Relaxed structures from a DFT study of these cases:
- a 2-atom Ta cluster on bare θ-TaN(0001), ending in Ta
- a single Ta adatom on bare θ-TaN(0001), ending in Ta
- a 3-atom Ta cluster on bare θ-TaN(0001), ending in Ta
- a 4-atom Ta cluster on bare θ-TaN(0001), ending in Ta
- a 5-atom Ta cluster on bare θ-TaN(0001), ending in Ta
- a 6-atom Ta cluster on bare θ-TaN(0001), ending in Ta

They can include metastable forms and reference structures, such as a clean host or a free molecule. Learned potentials proposed many of the starting structures, and made any amorphous part.

A slab (N36Ta53, net moment 5.1 μB), relaxed in r2SCAN+rVV10 with the first 36 atoms held:
89
Lattice="10.1499 0 0 -5.0749 8.79 0 0 0 27.1" pbc="T T F"
Ta 0 0 2
Ta 5.075 0 2
Ta 2.537 1.465 2
Ta 7.612 1.465 2
Ta 0 2.93 2
Ta 5.075 2.93 2
Ta -2.538 4.395 2
Ta 2.537 4.395 2
Ta 0 5.86 2
Ta 5.075 5.86 2
Ta -2.538 7.325 2
Ta 2.537 7.325 2
N 3.383 0 3.44
N 8.458 0 3.44
N 0.846 1.465 3.44
N 5.921 1.465 3.44
N -1.692 2.93 3.44
N 3.383 2.93 3.44
N 0.846 4.395 3.44
N 5.921 4.395 3.44
N -1.692 5.86 3.44
N 3.383 5.86 3.44
N -4.229 7.325 3.44
N 0.846 7.325 3.44
Ta 0 0 4.88
Ta 5.075 0 4.88
Ta 2.537 1.465 4.88
Ta 7.612 1.465 4.88
Ta 0 2.93 4.88
Ta 5.075 2.93 4.88
Ta -2.538 4.395 4.88
Ta 2.537 4.395 4.88
Ta 0 5.86 4.88
Ta 5.075 5.86 4.88
Ta -2.538 7.325 4.88
Ta 2.537 7.325 4.88
N 3.38 0 6.321
N 8.461 0.005 6.321
N 0.846 1.467 6.326
N 5.923 1.468 6.321
N -1.691 2.932 6.326
N 3.382 2.928 6.324
N 0.844 4.393 6.326
N 5.922 4.396 6.324
N -1.692 5.859 6.325
N 3.384 5.856 6.319
N 0.843 7.321 6.317
N 5.92 7.325 6.324
Ta 2.539 7.324 7.744
Ta 0.001 0.004 7.771
Ta 5.075 0 7.75
Ta 2.535 1.464 7.774
Ta 7.615 1.471 7.769
Ta -0.002 2.932 7.779
Ta 5.076 2.933 7.766
Ta -2.534 4.395 7.777
Ta 2.537 4.39 7.769
Ta -0.002 5.854 7.769
Ta 5.076 5.858 7.769
Ta -2.54 7.325 7.769
N 3.373 0.007 9.188
N 8.471 0.019 9.173
N 0.853 1.478 9.203
N 5.923 1.481 9.171
N -1.684 2.947 9.194
N 3.371 2.918 9.178
N 0.846 4.381 9.208
N 5.93 4.413 9.192
N 3.397 5.842 9.174
N -1.705 5.854 9.203
N 0.844 7.309 9.152
N 5.911 7.316 9.176
Ta 5.098 0.011 10.602
Ta 5.062 2.956 10.642
Ta 2.543 4.35 10.646
Ta -2.584 7.315 10.637
Ta 2.574 7.329 10.574
Ta 0.015 0.008 10.665
Ta 2.558 1.456 10.688
Ta 7.597 1.465 10.701
Ta -0.001 2.901 10.675
Ta 7.578 4.391 10.676
Ta -0.016 5.856 10.688
Ta 5.063 5.87 10.676
Ta 5.675 1.407 12.845
Ta 1.74 6.136 12.845
Ta -0.849 7.6 12.846
Ta 3.228 8.629 12.863
Ta 1.18 8.21 14.359

A slab (N36Ta53), relaxed in RPBE with the first 36 atoms held:
89
Lattice="10.1499 0 0 -5.0749 8.79 0 0 0 27.1" pbc="T T F"
Ta 0 0 2
Ta 5.075 0 2
Ta 2.537 1.465 2
Ta 7.612 1.465 2
Ta 0 2.93 2
Ta 5.075 2.93 2
Ta -2.538 4.395 2
Ta 2.537 4.395 2
Ta 0 5.86 2
Ta 5.075 5.86 2
Ta -2.538 7.325 2
Ta 2.537 7.325 2
N 3.383 0 3.44
N 8.458 0 3.44
N 0.846 1.465 3.44
N 5.921 1.465 3.44
N -1.692 2.93 3.44
N 3.383 2.93 3.44
N 0.846 4.395 3.44
N 5.921 4.395 3.44
N -1.692 5.86 3.44
N 3.383 5.86 3.44
N -4.229 7.325 3.44
N 0.846 7.325 3.44
Ta 0 0 4.88
Ta 5.075 0 4.88
Ta 2.537 1.465 4.88
Ta 7.612 1.465 4.88
Ta 0 2.93 4.88
Ta 5.075 2.93 4.88
Ta -2.538 4.395 4.88
Ta 2.537 4.395 4.88
Ta 0 5.86 4.88
Ta 5.075 5.86 4.88
Ta -2.538 7.325 4.88
Ta 2.537 7.325 4.88
N 3.381 0 6.342
N 8.46 0.004 6.344
N 0.846 1.466 6.347
N 5.923 1.468 6.345
N -1.691 2.931 6.349
N 3.382 2.929 6.346
N 0.845 4.393 6.347
N 5.922 4.396 6.347
N -1.693 5.858 6.347
N 3.384 5.857 6.342
N 0.844 7.322 6.34
N 5.92 7.324 6.346
Ta 0.001 0.003 7.813
Ta 5.074 0.001 7.794
Ta 2.534 1.465 7.814
Ta 7.615 1.47 7.816
Ta -0.002 2.933 7.822
Ta 5.076 2.932 7.812
Ta -2.534 4.395 7.822
Ta 2.537 4.392 7.813
Ta -0.003 5.855 7.812
Ta 5.077 5.857 7.812
Ta -2.539 7.324 7.812
Ta 2.539 7.325 7.793
N 3.371 0.004 9.246
N 8.469 0.013 9.242
N 5.925 1.48 9.242
N 3.371 2.919 9.246
N 3.393 5.848 9.242
N 0.84 7.312 9.221
N 5.916 7.312 9.245
N 0.853 1.479 9.264
N -1.683 2.947 9.264
N 0.843 4.385 9.273
N 5.93 4.41 9.261
N -1.7 5.852 9.272
Ta 0.016 0.003 10.736
Ta 5.071 0.012 10.688
Ta 5.066 2.946 10.73
Ta 2.545 4.359 10.727
Ta -2.577 7.315 10.723
Ta 2.563 7.324 10.681
Ta 2.55 1.46 10.761
Ta 7.605 1.462 10.799
Ta 0.004 2.913 10.759
Ta 7.591 4.394 10.76
Ta -0.001 5.864 10.777
Ta 5.066 5.868 10.757
Ta 5.736 1.383 12.981
Ta 1.76 6.144 13.023
Ta -0.707 7.539 13.016
Ta 3.325 8.626 12.989
Ta 1.352 8.325 14.593

A slab (N36Ta54), relaxed in PBEsol with the first 36 atoms held:
90
Lattice="10.1499 0 0 -5.0749 8.79 0 0 0 27.1" pbc="T T F"
Ta 0 0 2
Ta 5.075 0 2
Ta 2.537 1.465 2
Ta 7.612 1.465 2
Ta 0 2.93 2
Ta 5.075 2.93 2
Ta -2.538 4.395 2
Ta 2.537 4.395 2
Ta 0 5.86 2
Ta 5.075 5.86 2
Ta -2.538 7.325 2
Ta 2.537 7.325 2
N 3.383 0 3.44
N 8.458 0 3.44
N 0.846 1.465 3.44
N 5.921 1.465 3.44
N -1.692 2.93 3.44
N 3.383 2.93 3.44
N 0.846 4.395 3.44
N 5.921 4.395 3.44
N -1.692 5.86 3.44
N 3.383 5.86 3.44
N -4.229 7.325 3.44
N 0.846 7.325 3.44
Ta 0 0 4.88
Ta 5.075 0 4.88
Ta 2.537 1.465 4.88
Ta 7.612 1.465 4.88
Ta 0 2.93 4.88
Ta 5.075 2.93 4.88
Ta -2.538 4.395 4.88
Ta 2.537 4.395 4.88
Ta 0 5.86 4.88
Ta 5.075 5.86 4.88
Ta -2.538 7.325 4.88
Ta 2.537 7.325 4.88
N 3.385 0.001 6.322
N 8.457 0.001 6.31
N 0.849 1.469 6.317
N 5.917 1.466 6.32
N -1.691 2.932 6.317
N 3.384 2.927 6.32
N 0.845 4.394 6.319
N 5.921 4.394 6.318
N -1.691 5.863 6.318
N 3.383 5.856 6.315
N -4.225 7.323 6.317
N 0.843 7.325 6.317
Ta 0.006 0 7.738
Ta 7.611 1.467 7.745
Ta 2.54 7.322 7.737
Ta 2.537 1.465 7.767
Ta 0.001 2.934 7.761
Ta 5.072 2.932 7.764
Ta -2.535 4.399 7.757
Ta 2.536 4.388 7.757
Ta -0.001 5.863 7.76
Ta 5.083 5.857 7.755
Ta -2.534 7.33 7.764
Ta -0.004 8.787 7.761
N 8.463 0.001 9.122
N 3.369 0.006 9.183
N 0.856 1.476 9.182
N 5.905 1.475 9.177
N -1.694 2.934 9.17
N 3.381 2.901 9.173
N 0.835 4.407 9.161
N 5.935 4.404 9.153
N 3.394 5.845 9.163
N -1.674 5.885 9.178
N -4.215 7.313 9.173
N 0.852 7.299 9.152
Ta 10.107 0.022 10.56
Ta 7.58 1.452 10.605
Ta -2.53 4.442 10.605
Ta 2.538 4.353 10.611
Ta 5.062 5.855 10.648
Ta -2.544 7.326 10.65
Ta 2.538 7.282 10.59
Ta 0.013 8.767 10.642
Ta 2.539 1.444 10.663
Ta -0.024 2.94 10.65
Ta 5.101 2.933 10.674
Ta 0.009 5.847 10.652
Ta 5.31 1.436 12.848
Ta 3.02 5.851 12.801
Ta -0.214 1.381 12.905
Ta 7.553 2.823 12.906
Ta 5.04 7.453 12.906
Ta 2.529 8.741 12.966

A slab (N36Ta54), relaxed in PBEsol with the first 36 atoms held:
90
Lattice="10.1499 0 0 -5.0749 8.79 0 0 0 27.1" pbc="T T F"
Ta 0 0 2
Ta 5.075 0 2
Ta 2.537 1.465 2
Ta 7.612 1.465 2
Ta 0 2.93 2
Ta 5.075 2.93 2
Ta -2.538 4.395 2
Ta 2.537 4.395 2
Ta 0 5.86 2
Ta 5.075 5.86 2
Ta -2.538 7.325 2
Ta 2.537 7.325 2
N 3.383 0 3.44
N 8.458 0 3.44
N 0.846 1.465 3.44
N 5.921 1.465 3.44
N -1.692 2.93 3.44
N 3.383 2.93 3.44
N 0.846 4.395 3.44
N 5.921 4.395 3.44
N -1.692 5.86 3.44
N 3.383 5.86 3.44
N -4.229 7.325 3.44
N 0.846 7.325 3.44
Ta 0 0 4.88
Ta 5.075 0 4.88
Ta 2.537 1.465 4.88
Ta 7.612 1.465 4.88
Ta 0 2.93 4.88
Ta 5.075 2.93 4.88
Ta -2.538 4.395 4.88
Ta 2.537 4.395 4.88
Ta 0 5.86 4.88
Ta 5.075 5.86 4.88
Ta -2.538 7.325 4.88
Ta 2.537 7.325 4.88
N 3.38 0.001 6.317
N 0.847 1.466 6.324
N 5.92 1.469 6.313
N -1.688 2.932 6.316
N 3.383 2.927 6.319
N 0.845 4.393 6.318
N 5.92 4.397 6.317
N -1.693 5.862 6.317
N 3.384 5.858 6.316
N -4.229 7.325 6.319
N 0.844 7.323 6.314
N 3.386 8.789 6.314
Ta 5.073 0.002 7.74
Ta 7.618 1.467 7.743
Ta 2.541 7.323 7.744
Ta 2.534 1.461 7.771
Ta 0.004 2.931 7.765
Ta 5.074 2.933 7.754
Ta -2.535 4.4 7.754
Ta 2.539 4.389 7.756
Ta -0.002 5.858 7.754
Ta 5.075 5.86 7.759
Ta -2.539 7.326 7.762
Ta -5.071 8.787 7.761
N 5.935 1.489 9.146
N 3.385 8.784 9.145
N 3.372 0.004 9.172
N 0.847 1.464 9.21
N -1.692 2.936 9.166
N 3.387 2.906 9.169
N 0.856 4.404 9.163
N 5.923 4.421 9.157
N 3.391 5.849 9.171
N -1.693 5.883 9.163
N 0.83 7.307 9.151
N 5.931 7.3 9.173
Ta 5.1 0.032 10.581
Ta 7.623 1.483 10.598
Ta 5.112 2.961 10.63
Ta 2.546 4.338 10.609
Ta -2.559 4.442 10.604
Ta 2.491 7.303 10.6
Ta -2.548 7.351 10.64
Ta 5.057 8.76 10.637
Ta 2.546 1.46 10.677
Ta -0.015 2.939 10.669
Ta -0.017 5.848 10.656
Ta 5.052 5.877 10.651
Ta 1.943 5.796 12.788
Ta 7.675 0.003 12.949
Ta -0.123 1.413 12.852
Ta 5.375 1.482 12.892
Ta 7.877 2.857 12.919
Ta 0.071 7.508 12.889

A slab (N36Ta54), relaxed in PBEsol with the first 36 atoms held:
90
Lattice="10.1499 0 0 -5.0749 8.79 0 0 0 27.1" pbc="T T F"
Ta 0 0 2
Ta 5.075 0 2
Ta 2.537 1.465 2
Ta 7.612 1.465 2
Ta 0 2.93 2
Ta 5.075 2.93 2
Ta -2.538 4.395 2
Ta 2.537 4.395 2
Ta 0 5.86 2
Ta 5.075 5.86 2
Ta -2.538 7.325 2
Ta 2.537 7.325 2
N 3.383 0 3.44
N 8.458 0 3.44
N 0.846 1.465 3.44
N 5.921 1.465 3.44
N -1.692 2.93 3.44
N 3.383 2.93 3.44
N 0.846 4.395 3.44
N 5.921 4.395 3.44
N -1.692 5.86 3.44
N 3.383 5.86 3.44
N -4.229 7.325 3.44
N 0.846 7.325 3.44
Ta 0 0 4.88
Ta 5.075 0 4.88
Ta 2.537 1.465 4.88
Ta 7.612 1.465 4.88
Ta 0 2.93 4.88
Ta 5.075 2.93 4.88
Ta -2.538 4.395 4.88
Ta 2.537 4.395 4.88
Ta 0 5.86 4.88
Ta 5.075 5.86 4.88
Ta -2.538 7.325 4.88
Ta 2.537 7.325 4.88
N 3.387 0.002 6.32
N 8.458 0.001 6.318
N 0.847 1.465 6.318
N 5.918 1.46 6.321
N -1.691 2.929 6.317
N 3.384 2.93 6.318
N 0.849 4.393 6.316
N 5.919 4.395 6.317
N -1.694 5.857 6.314
N 3.382 5.862 6.318
N 0.845 7.329 6.32
N 5.917 7.327 6.315
Ta 0.001 5.857 7.741
Ta -2.541 7.324 7.741
Ta -0.003 0.004 7.76
Ta 5.075 0 7.777
Ta 2.538 1.467 7.757
Ta 7.611 1.467 7.754
Ta 0.006 2.928 7.757
Ta 5.077 2.929 7.754
Ta 2.542 4.395 7.76
Ta 7.611 4.394 7.752
Ta 5.07 5.864 7.757
Ta 2.538 7.327 7.757
N -1.703 5.841 9.142
N 8.466 0.011 9.164
N 5.904 1.436 9.191
N 0.842 1.47 9.179
N -1.667 2.948 9.158
N 3.388 2.943 9.165
N 0.864 4.373 9.155
N 5.923 4.425 9.159
N 3.388 5.86 9.179
N 0.839 7.328 9.182
N 5.892 7.33 9.155
N -1.687 8.786 9.182
Ta -0.012 0.019 10.638
Ta 2.571 1.47 10.63
Ta 7.618 1.487 10.586
Ta 0.006 2.921 10.636
Ta 5.091 2.945 10.587
Ta 2.56 4.395 10.639
Ta 7.606 4.383 10.634
Ta -0.017 5.802 10.575
Ta 5.064 5.86 10.636
Ta -2.58 7.281 10.575
Ta 2.525 7.357 10.63
Ta -0.067 8.674 10.786
Ta 1.304 6.471 12.842
Ta -2.665 8.759 12.841
Ta 7.001 0.352 12.905
Ta 4.404 1.849 12.907
Ta -1.447 6.285 12.887
Ta -0.288 8.297 14.023

A slab (N36Ta54), relaxed in PBEsol with the first 36 atoms held:
90
Lattice="10.1499 0 0 -5.0749 8.79 0 0 0 27.1" pbc="T T F"
Ta 0 0 2
Ta 5.075 0 2
Ta 2.537 1.465 2
Ta 7.612 1.465 2
Ta 0 2.93 2
Ta 5.075 2.93 2
Ta -2.538 4.395 2
Ta 2.537 4.395 2
Ta 0 5.86 2
Ta 5.075 5.86 2
Ta -2.538 7.325 2
Ta 2.537 7.325 2
N 3.383 0 3.44
N 8.458 0 3.44
N 0.846 1.465 3.44
N 5.921 1.465 3.44
N -1.692 2.93 3.44
N 3.383 2.93 3.44
N 0.846 4.395 3.44
N 5.921 4.395 3.44
N -1.692 5.86 3.44
N 3.383 5.86 3.44
N -4.229 7.325 3.44
N 0.846 7.325 3.44
Ta 0 0 4.88
Ta 5.075 0 4.88
Ta 2.537 1.465 4.88
Ta 7.612 1.465 4.88
Ta 0 2.93 4.88
Ta 5.075 2.93 4.88
Ta -2.538 4.395 4.88
Ta 2.537 4.395 4.88
Ta 0 5.86 4.88
Ta 5.075 5.86 4.88
Ta -2.538 7.325 4.88
Ta 2.537 7.325 4.88
N 3.384 0.005 6.314
N 0.845 1.464 6.317
N 5.92 1.467 6.318
N 3.384 2.93 6.318
N 8.457 2.926 6.316
N 0.845 4.394 6.316
N 5.917 4.397 6.321
N -1.689 5.859 6.314
N 3.389 5.861 6.32
N 0.847 7.326 6.318
N 5.918 7.323 6.319
N 3.381 8.789 6.319
Ta -2.536 4.392 7.742
Ta -2.534 7.327 7.739
Ta 5.075 0.005 7.757
Ta 10.148 0 7.756
Ta 2.536 1.469 7.758
Ta 7.61 1.46 7.762
Ta -0.003 2.924 7.756
Ta 5.073 2.93 7.758
Ta 2.536 4.397 7.75
Ta 0.001 5.86 7.752
Ta 5.075 5.862 7.777
Ta 2.537 7.323 7.758
N -1.67 5.859 9.142
N 3.396 0.027 9.154
N 8.444 0 9.171
N 0.843 1.471 9.174
N 5.919 1.461 9.183
N 3.37 2.927 9.158
N 8.466 2.903 9.157
N 0.814 4.382 9.156
N 5.919 4.404 9.186
N 3.417 5.862 9.192
N -4.225 7.321 9.177
N 0.822 7.338 9.161
Ta 5.084 0.004 10.637
Ta 7.6 1.444 10.645
Ta 2.527 1.483 10.633
Ta 0 2.916 10.635
Ta 5.047 2.959 10.635
Ta -2.484 4.383 10.579
Ta 2.512 4.398 10.569
Ta 0.014 5.857 10.634
Ta -2.474 7.341 10.57
Ta 2.521 7.315 10.604
Ta 5.061 8.765 10.624
Ta 5.206 5.864 10.785
Ta 6.397 3.604 12.847
Ta -3.684 8.185 12.837
Ta 3.782 4.482 12.885
Ta -2.184 5.873 12.885
Ta 3.833 7.473 12.924
Ta 5.644 5.917 14.022

A slab (N36Ta54, net moment 5.4 μB), relaxed in r2SCAN+rVV10 with the first 36 atoms held:
90
Lattice="10.1499 0 0 -5.0749 8.79 0 0 0 27.1" pbc="T T F"
Ta 0 0 2
Ta 5.075 0 2
Ta 2.537 1.465 2
Ta 7.612 1.465 2
Ta 0 2.93 2
Ta 5.075 2.93 2
Ta -2.538 4.395 2
Ta 2.537 4.395 2
Ta 0 5.86 2
Ta 5.075 5.86 2
Ta -2.538 7.325 2
Ta 2.537 7.325 2
N 3.383 0 3.44
N 8.458 0 3.44
N 0.846 1.465 3.44
N 5.921 1.465 3.44
N -1.692 2.93 3.44
N 3.383 2.93 3.44
N 0.846 4.395 3.44
N 5.921 4.395 3.44
N -1.692 5.86 3.44
N 3.383 5.86 3.44
N -4.229 7.325 3.44
N 0.846 7.325 3.44
Ta 0 0 4.88
Ta 5.075 0 4.88
Ta 2.537 1.465 4.88
Ta 7.612 1.465 4.88
Ta 0 2.93 4.88
Ta 5.075 2.93 4.88
Ta -2.538 4.395 4.88
Ta 2.537 4.395 4.88
Ta 0 5.86 4.88
Ta 5.075 5.86 4.88
Ta -2.538 7.325 4.88
Ta 2.537 7.325 4.88
N 3.384 0.001 6.328
N 8.457 0.001 6.317
N 0.848 1.469 6.324
N 5.917 1.465 6.326
N -1.691 2.932 6.324
N 3.384 2.926 6.325
N 0.845 4.395 6.325
N 5.921 4.394 6.324
N -1.691 5.863 6.325
N 3.383 5.856 6.321
N -4.226 7.323 6.324
N 0.843 7.324 6.324
Ta 0.005 0 7.752
Ta 2.536 1.464 7.777
Ta 7.611 1.467 7.757
Ta 0.001 2.934 7.772
Ta 5.073 2.93 7.774
Ta -2.535 4.4 7.767
Ta 2.536 4.388 7.765
Ta 0 5.864 7.772
Ta 5.082 5.857 7.766
Ta -2.534 7.33 7.775
Ta 2.54 7.323 7.751
Ta -0.003 8.787 7.773
N 8.466 0.001 9.146
N 3.368 0.005 9.202
N 0.852 1.475 9.202
N 5.904 1.472 9.195
N -1.694 2.937 9.188
N 3.38 2.901 9.186
N 0.834 4.408 9.18
N 5.938 4.404 9.17
N 3.392 5.844 9.179
N -1.676 5.885 9.198
N -4.216 7.315 9.192
N 0.854 7.299 9.174
Ta 10.117 0.016 10.598
Ta 7.585 1.459 10.63
Ta -2.536 4.444 10.631
Ta 2.538 4.35 10.629
Ta 2.541 7.281 10.619
Ta 2.535 1.447 10.689
Ta -0.027 2.946 10.674
Ta 5.092 2.94 10.693
Ta 0.007 5.842 10.686
Ta 5.063 5.854 10.675
Ta -2.542 7.325 10.678
Ta 0.006 8.771 10.671
Ta 2.964 5.832 12.832
Ta -0.189 1.39 12.944
Ta 5.249 1.453 12.88
Ta 7.601 2.803 12.949
Ta 4.997 7.42 12.954
Ta 2.495 8.759 12.989

A slab (N36Ta54), relaxed in RPBE with the first 36 atoms held:
90
Lattice="10.1499 0 0 -5.0749 8.79 0 0 0 27.1" pbc="T T F"
Ta 0 0 2
Ta 5.075 0 2
Ta 2.537 1.465 2
Ta 7.612 1.465 2
Ta 0 2.93 2
Ta 5.075 2.93 2
Ta -2.538 4.395 2
Ta 2.537 4.395 2
Ta 0 5.86 2
Ta 5.075 5.86 2
Ta -2.538 7.325 2
Ta 2.537 7.325 2
N 3.383 0 3.44
N 8.458 0 3.44
N 0.846 1.465 3.44
N 5.921 1.465 3.44
N -1.692 2.93 3.44
N 3.383 2.93 3.44
N 0.846 4.395 3.44
N 5.921 4.395 3.44
N -1.692 5.86 3.44
N 3.383 5.86 3.44
N -4.229 7.325 3.44
N 0.846 7.325 3.44
Ta 0 0 4.88
Ta 5.075 0 4.88
Ta 2.537 1.465 4.88
Ta 7.612 1.465 4.88
Ta 0 2.93 4.88
Ta 5.075 2.93 4.88
Ta -2.538 4.395 4.88
Ta 2.537 4.395 4.88
Ta 0 5.86 4.88
Ta 5.075 5.86 4.88
Ta -2.538 7.325 4.88
Ta 2.537 7.325 4.88
N 8.457 0.001 6.34
N 0.848 1.468 6.345
N 5.918 1.466 6.348
N -1.692 2.931 6.346
N 3.384 2.927 6.347
N 0.845 4.395 6.347
N 5.921 4.394 6.346
N -1.691 5.862 6.346
N 3.383 5.857 6.344
N -4.226 7.323 6.346
N 0.843 7.324 6.346
N 3.384 0.001 6.35
Ta 0.004 0 7.797
Ta 2.537 1.464 7.821
Ta 7.611 1.466 7.804
Ta 0.001 2.933 7.815
Ta 5.073 2.931 7.819
Ta -2.536 4.398 7.811
Ta 2.537 4.389 7.809
Ta 0 5.863 7.814
Ta 5.081 5.858 7.81
Ta -2.535 7.33 7.818
Ta 2.539 7.323 7.797
Ta -0.003 8.788 7.816
N 8.461 0.001 9.215
N 0.835 4.405 9.242
N 5.933 4.405 9.235
N 0.854 7.301 9.239
N 3.371 0.004 9.267
N 0.853 1.474 9.268
N 5.908 1.474 9.267
N -1.694 2.935 9.254
N 3.382 2.902 9.253
N 3.392 5.845 9.25
N -1.675 5.884 9.261
N -4.217 7.315 9.259
Ta 10.113 0.019 10.683
Ta 7.582 1.458 10.73
Ta 2.536 4.349 10.715
Ta -2.535 4.442 10.712
Ta 2.538 7.28 10.716
Ta 2.538 1.446 10.774
Ta -0.024 2.942 10.759
Ta 5.096 2.937 10.786
Ta 0.008 5.845 10.762
Ta 5.064 5.854 10.763
Ta -2.539 7.326 10.761
Ta 0.011 8.768 10.758
Ta 5.248 1.444 13.017
Ta 3.019 5.82 12.972
Ta -0.175 1.402 13.075
Ta 7.541 2.843 13.088
Ta 5.07 7.44 13.08
Ta 2.524 8.747 13.14

A slab (N36Ta54, net moment 4 μB), relaxed in r2SCAN+rVV10 with the first 36 atoms held:
90
Lattice="10.1499 0 0 -5.0749 8.79 0 0 0 27.1" pbc="T T F"
Ta 0 0 2
Ta 5.075 0 2
Ta 2.537 1.465 2
Ta 7.612 1.465 2
Ta 0 2.93 2
Ta 5.075 2.93 2
Ta -2.538 4.395 2
Ta 2.537 4.395 2
Ta 0 5.86 2
Ta 5.075 5.86 2
Ta -2.538 7.325 2
Ta 2.537 7.325 2
N 3.383 0 3.44
N 8.458 0 3.44
N 0.846 1.465 3.44
N 5.921 1.465 3.44
N -1.692 2.93 3.44
N 3.383 2.93 3.44
N 0.846 4.395 3.44
N 5.921 4.395 3.44
N -1.692 5.86 3.44
N 3.383 5.86 3.44
N -4.229 7.325 3.44
N 0.846 7.325 3.44
Ta 0 0 4.88
Ta 5.075 0 4.88
Ta 2.537 1.465 4.88
Ta 7.612 1.465 4.88
Ta 0 2.93 4.88
Ta 5.075 2.93 4.88
Ta -2.538 4.395 4.88
Ta 2.537 4.395 4.88
Ta 0 5.86 4.88
Ta 5.075 5.86 4.88
Ta -2.538 7.325 4.88
Ta 2.537 7.325 4.88
N 3.386 0.002 6.327
N 8.458 0.001 6.325
N 0.847 1.465 6.325
N 5.918 1.46 6.328
N -1.691 2.929 6.324
N 3.384 2.93 6.325
N 0.849 4.393 6.322
N 5.919 4.396 6.324
N -1.693 5.857 6.32
N 3.382 5.861 6.325
N 0.845 7.329 6.327
N 5.917 7.326 6.322
Ta 5.075 0 7.79
Ta 10.147 0.003 7.771
Ta 2.538 1.467 7.769
Ta 7.611 1.466 7.764
Ta 0.006 2.928 7.768
Ta 5.077 2.929 7.765
Ta -2.538 4.395 7.762
Ta 2.542 4.394 7.772
Ta 0.001 5.857 7.753
Ta 5.07 5.864 7.768
Ta -2.541 7.324 7.753
Ta 2.538 7.327 7.769
N 8.464 0.011 9.182
N 5.905 1.438 9.211
N 0.841 1.468 9.197
N -1.667 2.947 9.174
N 3.39 2.941 9.183
N 0.864 4.374 9.176
N 5.923 4.425 9.175
N -1.703 5.841 9.161
N 3.388 5.858 9.197
N 0.84 7.328 9.204
N 5.893 7.33 9.175
N -1.687 8.787 9.204
Ta 7.619 1.49 10.608
Ta 5.093 2.948 10.61
Ta -0.019 5.803 10.602
Ta -2.578 7.28 10.601
Ta -0.013 0.021 10.665
Ta 2.568 1.474 10.656
Ta 0.005 2.921 10.666
Ta 2.562 4.395 10.666
Ta 7.603 4.379 10.658
Ta 5.065 5.859 10.666
Ta 2.529 7.357 10.657
Ta -0.068 8.674 10.815
Ta 7.012 0.355 12.938
Ta 4.403 1.859 12.94
Ta -1.449 6.282 12.926
Ta 1.309 6.463 12.875
Ta -2.674 8.759 12.875
Ta -0.287 8.299 14.06

A slab (N36Ta54), relaxed in RPBE with the first 36 atoms held:
90
Lattice="10.1499 0 0 -5.0749 8.79 0 0 0 27.1" pbc="T T F"
Ta 0 0 2
Ta 5.075 0 2
Ta 2.537 1.465 2
Ta 7.612 1.465 2
Ta 0 2.93 2
Ta 5.075 2.93 2
Ta -2.538 4.395 2
Ta 2.537 4.395 2
Ta 0 5.86 2
Ta 5.075 5.86 2
Ta -2.538 7.325 2
Ta 2.537 7.325 2
N 3.383 0 3.44
N 8.458 0 3.44
N 0.846 1.465 3.44
N 5.921 1.465 3.44
N -1.692 2.93 3.44
N 3.383 2.93 3.44
N 0.846 4.395 3.44
N 5.921 4.395 3.44
N -1.692 5.86 3.44
N 3.383 5.86 3.44
N -4.229 7.325 3.44
N 0.846 7.325 3.44
Ta 0 0 4.88
Ta 5.075 0 4.88
Ta 2.537 1.465 4.88
Ta 7.612 1.465 4.88
Ta 0 2.93 4.88
Ta 5.075 2.93 4.88
Ta -2.538 4.395 4.88
Ta 2.537 4.395 4.88
Ta 0 5.86 4.88
Ta 5.075 5.86 4.88
Ta -2.538 7.325 4.88
Ta 2.537 7.325 4.88
N 3.386 0.001 6.35
N 8.458 0.001 6.347
N 0.847 1.465 6.346
N 5.918 1.461 6.349
N -1.691 2.929 6.345
N 3.384 2.93 6.347
N 0.849 4.393 6.344
N 5.919 4.395 6.345
N -1.693 5.858 6.343
N 3.382 5.861 6.346
N 0.845 7.328 6.35
N 5.918 7.327 6.344
Ta 5.075 0 7.835
Ta 10.147 0.003 7.815
Ta 2.538 1.466 7.813
Ta 7.611 1.466 7.808
Ta 0.005 2.929 7.811
Ta 5.076 2.929 7.808
Ta -2.538 4.395 7.805
Ta 2.541 4.394 7.815
Ta 0.001 5.858 7.8
Ta 5.071 5.864 7.811
Ta -2.54 7.325 7.799
Ta 2.537 7.326 7.814
N 8.465 0.01 9.248
N -1.669 2.946 9.24
N 3.388 2.941 9.249
N 0.861 4.376 9.242
N 5.923 4.422 9.241
N -1.702 5.843 9.23
N 5.896 7.329 9.242
N 5.905 1.438 9.273
N 0.843 1.469 9.264
N 3.388 5.86 9.264
N 0.84 7.328 9.273
N -1.687 8.787 9.273
Ta -0.012 0.019 10.748
Ta 2.568 1.47 10.747
Ta 7.618 1.484 10.695
Ta 0.006 2.922 10.749
Ta 5.089 2.944 10.696
Ta 2.56 4.394 10.749
Ta 7.603 4.379 10.74
Ta -0.015 5.807 10.695
Ta 5.065 5.861 10.75
Ta -2.576 7.285 10.694
Ta 2.526 7.355 10.747
Ta -0.06 8.687 10.912
Ta 1.323 6.451 13.018
Ta -2.692 8.765 13.018
Ta 7.033 0.364 13.084
Ta 4.4 1.882 13.086
Ta -1.458 6.266 13.059
Ta -0.286 8.301 14.229
